Relaxed structures from a DFT study of Cu on Ru's site at the basal ⟨a⟩ edge dislocation in Ru (P63/mmc)

They can include metastable forms and reference structures, such as a clean host or a free molecule. Learned potentials proposed many of the starting structures, and made any amorphous part.

The defect in the perfect supercell (CuRu255), relaxed in PBEsol with the first 18 atoms held:
256
Lattice="21.528 0 0 10.764 16.9908 0 0 0 9.3219" pbc="T T T"
Ru 9.419 6.372 0.775
Ru 12.11 6.372 0.775
Ru 20.183 10.619 0.775
Ru 22.874 10.619 0.775
Ru 10.764 0 1.555
Ru 10.764 4.248 1.555
Ru 21.528 12.743 1.555
Ru 10.764 2.124 3.106
Ru 21.528 14.867 3.106
Ru 9.419 6.372 5.436
Ru 12.11 6.372 5.436
Ru 20.183 10.619 5.436
Ru 22.874 10.619 5.436
Ru 10.764 0 6.216
Ru 10.764 4.248 6.216
Ru 21.528 12.743 6.216
Ru 10.764 2.124 7.767
Ru 21.528 14.867 7.767
Ru 4.036 2.125 0.769
Ru 6.725 2.122 0.775
Ru 9.418 2.123 0.773
Ru 12.111 2.123 0.774
Ru 14.804 2.121 0.776
Ru 17.494 2.123 0.77
Ru 20.192 2.143 0.776
Ru 22.866 2.142 0.776
Ru 4.037 6.372 0.773
Ru 6.728 6.371 0.774
Ru 14.801 6.371 0.774
Ru 17.492 6.371 0.773
Ru 20.182 6.372 0.773
Ru 22.874 6.373 0.773
Ru 6.728 10.619 0.773
Ru 9.419 10.617 0.773
Ru 12.111 10.617 0.773
Ru 14.802 10.618 0.774
Ru 17.492 10.618 0.774
Ru 25.565 10.619 0.774
Ru 9.429 14.847 0.776
Ru 12.102 14.848 0.776
Ru 14.8 14.866 0.77
Ru 17.49 14.87 0.775
Ru 20.181 14.868 0.773
Ru 22.874 14.867 0.774
Ru 25.568 14.869 0.776
Ru 28.258 14.865 0.77
Cu 0.003 -0.001 1.553
Ru 2.697 0.001 1.552
Ru 5.362 0.001 1.552
Ru 8.076 0 1.554
Ru 13.454 -0.001 1.554
Ru 2.693 4.248 1.55
Ru 5.382 4.247 1.553
Ru 8.075 4.246 1.554
Ru 13.455 4.245 1.554
Ru 16.149 4.247 1.553
Ru 18.837 4.248 1.551
Ru 21.53 4.243 1.552
Ru 5.383 8.495 1.554
Ru 8.074 8.492 1.554
Ru 10.766 8.502 1.554
Ru 13.456 8.492 1.554
Ru 16.148 8.495 1.554
Ru 18.839 8.498 1.554
Ru 21.529 8.488 1.555
Ru 24.22 8.498 1.554
Ru 8.074 12.741 1.551
Ru 10.766 12.746 1.552
Ru 13.458 12.741 1.55
Ru 16.145 12.743 1.553
Ru 18.839 12.744 1.554
Ru 24.219 12.744 1.554
Ru 26.913 12.742 1.554
Ru 26.933 16.989 1.554
Ru 29.601 16.989 1.552
Ru 2.689 2.12 3.101
Ru 5.381 2.126 3.104
Ru 8.072 2.124 3.104
Ru 13.457 2.123 3.104
Ru 16.148 2.124 3.104
Ru 18.84 2.118 3.102
Ru 21.529 2.142 3.093
Ru 5.382 6.371 3.103
Ru 8.073 6.372 3.104
Ru 10.765 6.368 3.105
Ru 13.456 6.371 3.104
Ru 16.147 6.37 3.104
Ru 18.839 6.365 3.103
Ru 21.529 6.373 3.104
Ru 24.219 6.365 3.103
Ru 8.074 10.625 3.103
Ru 10.765 10.617 3.104
Ru 13.455 10.625 3.103
Ru 16.146 10.619 3.103
Ru 18.837 10.619 3.105
Ru 21.529 10.622 3.105
Ru 24.22 10.618 3.104
Ru 26.911 10.619 3.104
Ru 10.765 14.845 3.093
Ru 13.453 14.871 3.101
Ru 16.146 14.866 3.103
Ru 18.836 14.867 3.103
Ru 24.221 14.866 3.104
Ru 26.912 14.864 3.105
Ru 29.605 14.87 3.102
Ru 1.351 0 3.884
Ru 4.039 0 3.882
Ru 6.727 0 3.882
Ru 9.418 -0.001 3.885
Ru 12.113 -0.001 3.885
Ru 14.803 -0.001 3.883
Ru 17.492 -0.001 3.883
Ru 20.182 -0.001 3.885
Ru 4.036 4.244 3.883
Ru 6.729 4.248 3.884
Ru 9.419 4.247 3.885
Ru 12.111 4.247 3.885
Ru 14.802 4.246 3.884
Ru 17.494 4.244 3.882
Ru 20.184 4.248 3.884
Ru 22.874 4.249 3.884
Ru 6.729 8.495 3.884
Ru 9.42 8.492 3.884
Ru 12.111 8.492 3.884
Ru 14.801 8.495 3.884
Ru 17.494 8.494 3.884
Ru 20.184 8.498 3.884
Ru 22.874 8.498 3.884
Ru 25.565 8.494 3.884
Ru 9.421 12.741 3.884
Ru 12.111 12.741 3.884
Ru 14.801 12.746 3.882
Ru 17.492 12.743 3.884
Ru 20.183 12.743 3.886
Ru 22.875 12.744 3.885
Ru 25.566 12.743 3.884
Ru 28.259 12.746 3.883
Ru 1.345 2.126 5.432
Ru 4.034 2.123 5.434
Ru 6.727 2.124 5.433
Ru 9.418 2.123 5.435
Ru 12.11 2.122 5.436
Ru 14.802 2.123 5.433
Ru 17.496 2.123 5.434
Ru 20.185 2.126 5.433
Ru 4.037 6.371 5.434
Ru 6.728 6.371 5.434
Ru 14.802 6.37 5.434
Ru 17.492 6.37 5.433
Ru 20.183 6.371 5.434
Ru 22.875 6.371 5.434
Ru 6.728 10.619 5.434
Ru 9.419 10.619 5.434
Ru 12.111 10.619 5.434
Ru 14.802 10.619 5.433
Ru 17.492 10.619 5.434
Ru 25.565 10.62 5.434
Ru 9.421 14.863 5.433
Ru 12.109 14.863 5.432
Ru 14.798 14.867 5.434
Ru 17.491 14.867 5.433
Ru 20.182 14.868 5.436
Ru 22.874 14.868 5.436
Ru 25.566 14.867 5.433
Ru 28.26 14.867 5.435
Ru 0.002 0 6.21
Ru 2.673 -0.001 6.213
Ru 5.382 -0.001 6.215
Ru 8.072 0 6.215
Ru 13.458 -0.001 6.215
Ru 16.149 -0.001 6.215
Ru 18.859 -0.001 6.213
Ru 2.691 4.248 6.213
Ru 5.383 4.247 6.214
Ru 8.074 4.248 6.215
Ru 13.456 4.247 6.215
Ru 16.147 4.246 6.214
Ru 18.839 4.246 6.213
Ru 21.529 4.243 6.214
Ru 5.383 8.495 6.214
Ru 8.075 8.496 6.215
Ru 10.766 8.496 6.216
Ru 13.457 8.495 6.215
Ru 16.147 8.495 6.214
Ru 18.838 8.494 6.215
Ru 21.529 8.494 6.216
Ru 24.22 8.495 6.215
Ru 8.076 12.742 6.213
Ru 10.766 12.746 6.215
Ru 13.456 12.743 6.214
Ru 16.148 12.743 6.214
Ru 18.838 12.743 6.215
Ru 24.22 12.743 6.215
Ru 26.912 12.743 6.214
Ru 2.693 2.123 7.761
Ru 5.383 2.124 7.762
Ru 8.072 2.124 7.766
Ru 13.456 2.123 7.766
Ru 16.147 2.123 7.763
Ru 18.837 2.123 7.762
Ru 21.529 2.12 7.767
Ru 5.382 6.372 7.764
Ru 8.073 6.372 7.765
Ru 10.765 6.372 7.766
Ru 13.456 6.371 7.766
Ru 16.147 6.371 7.765
Ru 18.838 6.372 7.764
Ru 21.529 6.365 7.765
Ru 24.219 6.372 7.765
Ru 8.074 10.618 7.764
Ru 10.765 10.625 7.765
Ru 13.455 10.618 7.764
Ru 16.147 10.619 7.765
Ru 18.837 10.619 7.766
Ru 21.529 10.618 7.766
Ru 24.219 10.619 7.766
Ru 26.911 10.619 7.765
Ru 10.766 14.869 7.767
Ru 13.457 14.867 7.761
Ru 16.148 14.866 7.763
Ru 18.837 14.867 7.766
Ru 24.22 14.867 7.766
Ru 26.911 14.867 7.763
Ru 29.601 14.866 7.762
Ru 1.347 -0.001 8.539
Ru 4.038 -0.001 8.544
Ru 6.726 0 8.543
Ru 9.417 0 8.545
Ru 12.113 0 8.546
Ru 14.804 -0.001 8.544
Ru 17.494 -0.001 8.545
Ru 4.038 4.245 8.544
Ru 6.728 4.248 8.545
Ru 9.419 4.248 8.546
Ru 12.111 4.247 8.546
Ru 14.802 4.247 8.545
Ru 17.492 4.244 8.545
Ru 20.182 4.249 8.544
Ru 22.877 4.249 8.544
Ru 6.729 8.495 8.545
Ru 9.42 8.492 8.546
Ru 12.111 8.492 8.546
Ru 14.803 8.495 8.545
Ru 17.493 8.495 8.545
Ru 20.184 8.498 8.546
Ru 22.875 8.498 8.546
Ru 25.566 8.495 8.545
Ru 9.419 12.74 8.544
Ru 12.114 12.74 8.543
Ru 14.802 12.745 8.545
Ru 17.493 12.743 8.546
Ru 20.183 12.743 8.546
Ru 22.875 12.743 8.546
Ru 25.566 12.742 8.546
Ru 28.257 12.745 8.544
Ru 30.95 16.989 8.539
